Relaxed structures: Im-3m Na(110) on Pm-3m YbPd(110)

4 cells of Na(110) on 3 of YbPd(110), with [1-10] along [1-11]; the film is strained by −0.8% and −0.8% in the plane and +0.9% along its normal. The learned potential PET-MAD placed the film on the substrate, for up to three pairs of terminations. DFT then relaxed up to 6 Å on each side of the interface, with the rest of the substrate held and the rest of the film rigid, and the same atoms of each slab alone.

The interface (Na16Pd15Yb15), relaxed in r2SCAN+rVV10:
46
Lattice="3.3899 4.794 0 -6.7797 4.794 0 0 0 35.84" pbc="T T F"
Yb -0.002 0.001 6.929
Yb -3.392 4.795 6.929
Yb -0.002 4.795 6.929
Pd -1.698 2.396 7.373
Pd 1.692 2.396 7.373
Pd -1.698 7.19 7.373
Pd -5.086 4.796 9.459
Pd -1.696 4.796 9.459
Pd 1.693 4.796 9.459
Yb -3.39 2.399 9.667
Yb 0 2.399 9.667
Yb -3.39 7.193 9.667
Yb 0 0 12.129
Pd -1.695 2.397 12.129
Pd 1.695 2.397 12.129
Yb -3.39 4.794 12.129
Yb 0 4.794 12.129
Pd -1.695 7.191 12.129
Yb -3.348 2.421 14.599
Yb -0.03 2.389 14.601
Pd -5.091 4.79 14.632
Pd -1.665 4.827 14.632
Pd 1.688 4.771 14.623
Yb -3.392 7.182 14.556
Pd 1.678 2.395 16.901
Pd -1.695 7.187 16.896
Pd -1.639 2.413 17.129
Yb -3.378 4.8 17.083
Yb 0.025 4.833 17.077
Yb -3.38 9.555 17.082
Na -5.066 6.851 19.774
Na -1.581 7.519 19.779
Na -1.614 3.979 20.088
Na 1.749 5.589 20.113
Na -3.289 5.474 22.957
Na -3.211 9.052 22.955
Na 0.171 3.069 23.096
Na 0.097 6.67 23.11
Na -1.532 4.301 26.098
Na 1.858 5.499 26.098
Na -4.922 6.698 26.098
Na -1.532 7.896 26.098
Na 0.163 3.106 29.079
Na -3.227 5.503 29.079
Na 0.163 6.702 29.079
Na -3.227 9.099 29.079

The strained slab of Im-3m Na(110) alone (Na16), relaxed in r2SCAN+rVV10:
16
Lattice="3.3899 4.794 0 -6.7797 4.794 0 0 0 22.4" pbc="T T F"
Na -1.513 4.327 6.727
Na 1.877 5.525 6.727
Na -4.903 6.724 6.727
Na -1.513 7.922 6.727
Na 0.182 3.128 9.711
Na -3.208 5.525 9.711
Na 0.182 6.724 9.711
Na -3.208 9.121 9.711
Na -1.512 4.321 12.692
Na 1.878 5.52 12.692
Na -4.902 6.718 12.692
Na -1.512 7.917 12.692
Na 0.183 3.127 15.673
Na -3.207 5.524 15.673
Na 0.183 6.722 15.673
Na -3.207 9.119 15.673
